Relaxed crystal structures

MnPd2Al6 (I4/mmm), relaxed in r2SCAN:
{"group": "I4/mmm", "cell": {"a": 4.145, "c": 18.053}, "sites": [["Mn", "2a", 0, 0, 0], ["Pd", "4e", 0, 0, 0.3317], ["Al", "4d", 0, 0.5, 0.25], ["Al", "8g", 0, 0.5, 0.084]]}

Ca2NiPdNH (Pmmm), relaxed in r2SCAN:
{"group": "Pmmm", "cell": {"a": 3.569, "b": 3.585, "c": 7.039}, "sites": [["Ca", "2t", 0.5, 0.5, 0.2382], ["Ni", "1a", 0, 0, 0], ["N", "1b", 0.5, 0, 0], ["Pd", "1c", 0, 0, 0.5], ["H", "1g", 0, 0.5, 0.5]]}

Ca5NiPd2N2 (P4/mmm), relaxed in r2SCAN:
{"group": "P4/mmm", "cell": {"a": 3.586, "c": 14.923}, "sites": [["Ni", "1a", 0, 0, 0], ["N", "2g", 0, 0, 0.1213], ["Ca", "2h", 0.5, 0.5, 0.112], ["Ca", "2g", 0, 0, 0.2769], ["Pd", "2h", 0.5, 0.5, 0.3874], ["Ca", "1b", 0, 0, 0.5]]}

Ca5Pd3N5 (P4/mmm), relaxed in r2SCAN:
{"group": "P4/mmm", "cell": {"a": 3.547, "c": 16.528}, "sites": [["Pd", "1a", 0, 0, 0], ["N", "2g", 0, 0, 0.1162], ["Ca", "2h", 0.5, 0.5, 0.1194], ["Ca", "2g", 0, 0, 0.2642], ["N", "2h", 0.5, 0.5, 0.2663], ["Pd", "2h", 0.5, 0.5, 0.3831], ["N", "1d", 0.5, 0.5, 0.5], ["Ca", "1b", 0, 0, 0.5]]}

Li2Ca9Ni2Pd5N4 (Pmm2), relaxed in r2SCAN:
{"group": "Pmm2", "cell": {"a": 10.829, "b": 3.59, "c": 10.283}, "sites": [["Li", "1a", 0, 0, 0], ["N", "2e", 0.1716, 0, 0.0128], ["Ni", "2e", 0.3374, 0, 0.0107], ["N", "1c", 0.5, 0, 0.0092], ["Li", "1a", 0, 0, 0.3278], ["N", "1b", 0, 0.5, 0.3275], ["Pd", "2e", 0.3424, 0, 0.3588], ["Pd", "1a", 0, 0, 0.6825], ["Pd", "2e", 0.3272, 0, 0.6593], ["Ca", "2f", 0.1755, 0.5, 0.1766], ["Ca", "1d", 0.5, 0.5, 0.1758], ["Ca", "2f", 0.1568, 0.5, 0.5006], ["Ca", "1d", 0.5, 0.5, 0.5151], ["Ca", "2f", 0.1801, 0.5, 0.8445], ["Ca", "1d", 0.5, 0.5, 0.8433]]}

Li4Ca18Ni5Pd9N9 (Pmmm), relaxed in r2SCAN:
{"group": "Pmmm", "cell": {"a": 10.869, "b": 3.572, "c": 20.605}, "sites": [["Ni", "1a", 0, 0, 0], ["N", "1e", 0, 0.5, 0], ["Li", "2i", 0.3332, 0, 0], ["N", "2k", 0.3371, 0.5, 0], ["Ca", "4x", 0.1775, 0.5, 0.0815], ["Ca", "2t", 0.5, 0.5, 0.0807], ["Li", "2q", 0, 0, 0.1672], ["N", "4w", 0.1735, 0, 0.1639], ["Ni", "4w", 0.3379, 0, 0.1661], ["N", "2s", 0.5, 0, 0.1645], ["Ca", "4x", 0.1782, 0.5, 0.247], ["Ca", "2t", 0.5, 0.5, 0.2478], ["Pd", "2q", 0, 0, 0.3335], ["Pd", "4w", 0.3368, 0, 0.3398], ["Ca", "4x", 0.1652, 0.5, 0.416], ["Ca", "2t", 0.5, 0.5, 0.4182], ["Pd", "1c", 0, 0, 0.5], ["Pd", "2j", 0.3287, 0, 0.5]]}

LiCa5CoPd3N2 (Pmm2), relaxed in r2SCAN:
{"group": "Pmm2", "cell": {"a": 3.491, "b": 3.707, "c": 17.201}, "sites": [["Co", "1a", 0, 0, 0], ["N", "1c", 0.5, 0, 0.0031], ["Ca", "1d", 0.5, 0.5, 0.1038], ["Li", "1a", 0, 0, 0.2033], ["N", "1b", 0, 0.5, 0.2004], ["Ca", "1d", 0.5, 0.5, 0.2987], ["Pd", "1a", 0, 0, 0.4081], ["Ca", "1d", 0.5, 0.5, 0.5012], ["Pd", "1a", 0, 0, 0.6011], ["Ca", "1d", 0.5, 0.5, 0.7], ["Pd", "1a", 0, 0, 0.796], ["Ca", "1d", 0.5, 0.5, 0.9014]]}

Ba2NiPdNH (Pmmm), relaxed in r2SCAN:
{"group": "Pmmm", "cell": {"a": 3.578, "b": 3.883, "c": 8.326}, "sites": [["Ba", "2t", 0.5, 0.5, 0.2428], ["Ni", "1a", 0, 0, 0], ["N", "1b", 0.5, 0, 0], ["Pd", "1c", 0, 0, 0.5], ["H", "1g", 0, 0.5, 0.5]]}
